Relaxed structures from a DFT study of interstitial H in amorphous In-Ga-Zn oxide (In:Ga:Zn = 1:3:2)

They can include metastable forms and reference structures, such as a clean host or a free molecule. Learned potentials proposed many of the starting structures, and made any amorphous part.

A periodic cell (Ga36HIn12O96Zn24, charge -1), relaxed in HSE06:
169
Lattice="12.8171 0 0 0 12.8171 0 0 0 12.8171" pbc="T T T"
Ga 3.298 10.279 0.064
O 4.941 9.486 0.388
O 2.78 12.001 0.369
O 12.528 10.743 0.457
Ga 12.745 5.111 0.644
O 11.656 6.587 0.643
Ga 2.862 5.062 0.723
O 6.316 7.081 0.82
Ga 9.723 0.608 0.939
O 12.565 3.245 0.901
Zn 4.448 7.653 0.891
O 6.002 12.31 0.977
In 0.346 8.872 1.16
Ga 9.389 9.053 1.192
Ga 4.419 2.787 1.353
O 2.421 9.476 1.534
Zn 6.22 10.404 1.477
O 8.303 1.375 1.722
Zn 7.748 3.379 1.652
O 1.377 5.426 1.683
O 8.977 7.303 1.717
Ga 12.522 12.139 1.716
O 4.208 4.552 1.861
Zn 2.684 0.107 2.046
O 11.06 9.073 2.024
O 8.104 10.077 1.985
Ga 6.616 0.784 2.088
O 10.792 12.664 2.27
Ga 7.266 7.036 2.376
O 0.753 0.669 2.496
O 3.453 1.767 2.524
Ga 0.095 2.379 2.513
O 6.074 2.57 2.46
In 10.903 6.936 2.588
O 3.89 7.088 2.631
O 11.649 5.033 2.841
O 0.503 7.758 2.892
O 8.82 4.316 2.979
O 6.485 5.523 3.142
O 5.007 10.433 3.072
Ga 3.187 10.134 3.172
O 11.192 2.257 3.264
O 0.073 11.029 3.264
Ga 2.268 7.467 3.411
Zn 0.652 5.155 3.537
Ga 4.564 5.525 3.493
Ga 10.473 3.899 3.601
O 2.706 11.825 3.66
O 6.012 0.409 3.799
O 0.974 3.263 3.816
O 7.247 8.179 3.84
Ga 8.199 9.755 3.833
Ga 10.888 0.573 4.001
In 11.577 9.614 4.075
O 2.347 5.821 4.31
Ga 5.717 2.183 4.402
In 2.745 2.475 4.386
Ga 7.623 4.71 4.357
O 10.646 7.706 4.435
O 2.653 8.941 4.435
Ga 5.565 11.537 4.421
Ga 1.022 12.127 4.55
O 4.457 3.645 4.58
O 9.743 10.452 4.601
O 7.26 10.994 4.77
O 9.427 0.707 5.083
O 7.241 3.034 5.066
O 12.2 0.099 5.17
O 4.874 6.208 5.234
O 1.938 0.908 5.389
O 10.134 4.056 5.391
Zn 6.421 7.384 5.419
O 12.794 5.617 5.585
O 7.712 5.865 5.737
Zn 11.829 7.359 5.884
O 12.547 9.179 5.902
O 4.792 1.366 5.989
Ga 1.762 5.757 6.045
O 4.754 11.232 6.026
In 8.803 11.783 5.993
In 8.966 2.424 6.176
Zn 1.822 9.264 6.187
O 1.473 11.238 6.215
In 3.241 12.529 6.467
In 4.661 4.716 6.582
Zn 12.751 1.066 6.801
O 2.571 4.259 6.791
In 11.636 4.476 6.84
O 1.923 7.315 6.89
Zn 8.978 5.796 7.076
O 6.328 8.356 7.072
Zn 5.859 10.206 7.248
O 7.746 1.13 7.324
O 11.371 2.427 7.309
Zn 12.407 10.573 7.307
Ga 5.913 1.649 7.397
O 10.763 6.538 7.412
O 7.682 10.899 7.482
O 5.813 3.488 7.721
O 10.383 11.235 7.654
O 9.143 3.709 7.858
O 1.417 1.707 8.001
O 2.936 9.315 8.174
Ga 1.712 3.48 8.288
O 4.469 6.249 8.251
O 12.611 12.477 8.338
O 0.187 4.52 8.424
Ga 2.978 7.506 8.351
Ga 8.996 10.313 8.552
O 3.146 12.32 8.57
In 6.321 7.168 8.677
O 12.36 9.07 8.711
Zn 7.318 3.99 8.804
O 7.931 5.861 8.79
Ga 11.058 7.824 8.814
Ga 10.401 2.724 8.881
O 5.711 0.762 8.976
Ga 1.439 0.176 9.14
O 9.354 8.645 9.161
O 5.247 10.53 9.209
Ga 10.932 12.254 9.205
H 5.598 11.427 9.3
In 7.82 0.731 9.467
O 10.037 1.044 9.457
Ga 3.213 10.566 9.474
O 2.776 3.724 9.77
O 2.498 6.72 9.911
O 8.872 11.6 9.889
Zn 9.479 5.643 10.001
Zn 4.172 0.435 10.136
Zn 3.926 5.296 10.062
O 7.705 2.738 10.229
O 11.246 6.612 10.181
O 1.525 11.304 10.242
O 10.452 3.934 10.302
Zn 12.405 4.778 10.272
Zn 0.276 9.795 10.349
O 11.549 11.137 10.545
O 6.375 7.755 10.612
O 2.251 1.034 10.689
O 5.629 4.877 10.839
Zn 8.342 8.505 10.931
O 0.175 2.828 10.959
O 3.53 9.749 11.119
Ga 2.03 2.832 11.21
Zn 5.513 9.419 11.224
O 7.291 0.286 11.488
Zn 6.256 3.168 11.532
O 8.837 6.682 11.52
Ga 1.695 6.993 11.513
Zn 9.09 3.123 11.624
Ga 8.173 11.536 11.628
O 0.687 5.426 11.76
O 7.36 9.96 11.783
O 0.71 8.503 11.881
Zn 1.403 12.443 11.915
In 6.91 6.038 12
Zn 10.731 7.231 11.964
Ga 5.468 0.219 12.139
Ga 11.026 10.799 12.218
Ga 12.094 2.06 12.339
O 10.082 9.149 12.274
O 10.272 1.935 12.583
O 3.198 6.59 12.566
O 2.873 3.373 12.744
O 7.726 4.1 12.684
O 12.652 0.387 12.779
O 5.36 2.031 12.763
O 9.606 11.848 12.768

A periodic cell (Ga36In12O96Zn24), relaxed in r2SCAN:
168
Lattice="12.8171 0 0 0 12.8171 0 0 0 12.8171" pbc="T T T"
O 2.831 3.389 0.047
O 0.136 0.464 0.067
Ga 3.362 10.371 0.086
O 4.893 9.421 0.413
O 12.333 10.789 0.372
O 3.418 12.297 0.359
O 11.726 6.666 0.638
Ga 12.749 5.124 0.669
Ga 2.865 5.115 0.778
O 6.321 6.982 0.792
Zn 4.482 7.581 0.848
Ga 9.775 0.606 0.901
O 12.606 3.248 0.939
In 0.264 8.935 1.087
O 6.314 12.242 1.056
Ga 9.361 9.041 1.184
Ga 4.375 2.814 1.402
O 2.279 9.887 1.488
Zn 6.265 10.245 1.495
Zn 7.792 3.407 1.623
O 8.422 1.442 1.734
O 1.37 5.493 1.716
O 8.993 7.261 1.652
Ga 12.573 12.133 1.672
O 4.269 4.603 1.837
O 11.028 9.084 2.023
O 8.133 10.079 2.041
Zn 2.797 0.242 2.231
Ga 6.824 0.737 2.22
O 10.843 12.666 2.211
O 6.111 2.52 2.342
Ga 7.298 6.98 2.336
O 0.837 0.637 2.576
Ga 0.164 2.362 2.559
In 10.905 6.949 2.585
O 3.814 7.111 2.58
O 3.605 1.859 2.804
O 11.653 5.032 2.81
O 0.483 7.872 2.87
O 8.824 4.329 2.967
O 4.987 10.481 3.042
O 6.476 5.515 3.138
Ga 3.155 10.209 3.19
O 0.117 11.012 3.203
O 11.233 2.249 3.262
Ga 2.219 7.485 3.428
Ga 4.559 5.587 3.496
Ga 10.484 3.888 3.591
Zn 0.633 5.142 3.556
O 7.305 8.135 3.792
O 2.756 11.908 3.788
O 6.12 0.398 3.873
O 1.019 3.274 3.859
Ga 8.276 9.7 3.879
Ga 10.847 0.56 3.965
In 11.618 9.603 4.057
Ga 5.575 2.228 4.225
Ga 7.595 4.679 4.347
O 2.299 5.848 4.331
O 10.587 7.72 4.431
O 2.624 8.984 4.418
Ga 5.619 11.503 4.434
Ga 0.952 12.158 4.516
O 4.492 3.832 4.56
O 9.791 10.49 4.611
In 2.745 2.629 4.754
O 7.262 10.856 4.873
O 9.361 0.705 5.011
O 7.147 2.988 4.975
O 12.117 0.037 5.154
O 4.828 6.428 5.191
O 10.104 4.037 5.378
Zn 6.492 7.413 5.393
O 1.77 0.964 5.522
O 12.726 5.61 5.598
O 4.586 1.49 5.83
O 7.596 5.762 5.79
Zn 11.712 7.334 5.915
O 12.512 9.123 5.923
In 8.806 11.789 6.02
In 8.878 2.431 6.106
Ga 1.698 5.711 6.067
O 1.433 11.202 6.14
O 4.803 11.261 6.056
Zn 1.754 9.231 6.186
In 3.175 12.452 6.364
In 4.74 4.928 6.551
Zn 12.813 1.068 6.75
O 2.56 4.154 6.715
In 11.576 4.469 6.883
O 1.924 7.277 6.874
O 6.727 8.442 6.976
O 7.602 1.143 7.165
Ga 5.843 1.804 7.154
Zn 8.848 5.752 7.161
Zn 5.963 10.228 7.25
O 11.413 2.402 7.321
Zn 12.345 10.492 7.315
O 10.659 6.526 7.444
O 5.771 3.579 7.674
O 7.613 11.213 7.65
O 10.277 11.174 7.69
O 9.047 3.662 7.856
O 1.461 1.629 8.173
O 4.512 6.386 8.231
O 2.595 9.324 8.242
O 12.6 12.383 8.202
Ga 1.724 3.441 8.318
O 0.229 4.525 8.42
Ga 2.934 7.531 8.357
O 3.131 12.184 8.528
O 5.553 0.902 8.728
In 6.336 7.457 8.69
Ga 8.869 10.363 8.681
Ga 10.306 2.641 8.819
O 12.277 9.073 8.771
O 7.827 5.846 8.864
Ga 10.959 7.834 8.859
Zn 7.169 3.973 8.966
Ga 1.393 0 9.124
O 5.295 9.767 9.072
Ga 10.95 12.275 9.102
In 7.584 0.483 9.244
O 9.238 8.667 9.238
O 9.89 0.939 9.291
Ga 3.568 10.462 9.271
Zn 4.03 0.859 9.664
O 2.856 3.732 9.754
O 2.534 6.695 9.916
Zn 4.012 5.329 10.005
Zn 9.44 5.586 9.982
O 8.575 11.59 10.062
O 7.629 2.451 10.224
O 11.205 6.566 10.18
O 10.435 3.85 10.255
Zn 12.39 4.73 10.258
Zn 0.248 9.895 10.362
O 1.335 11.511 10.437
O 11.376 11.148 10.476
O 5.672 4.68 10.747
O 6.354 7.643 10.72
O 2.603 1.106 10.805
O 0.292 2.775 10.947
Zn 8.309 8.451 11.06
O 3.698 10.274 11.111
Ga 2.138 2.888 11.246
Zn 5.535 9.396 11.166
O 6.332 12.597 11.209
Zn 6.222 2.96 11.532
Zn 9.098 2.973 11.526
Ga 1.67 6.972 11.492
O 8.843 6.589 11.554
Ga 7.774 11.539 11.745
O 0.663 5.402 11.752
O 0.803 8.564 11.846
In 6.898 5.913 11.951
Zn 10.693 7.163 11.976
O 7.294 9.834 12.028
Zn 1.681 12.608 11.977
Ga 10.803 10.842 12.138
O 10.022 9.121 12.254
Ga 12.216 2.059 12.361
O 10.382 1.851 12.486
O 3.197 6.58 12.531
Ga 5.157 0.108 12.594
O 7.707 3.93 12.602
O 5.106 1.933 12.709
O 9.365 11.918 12.71
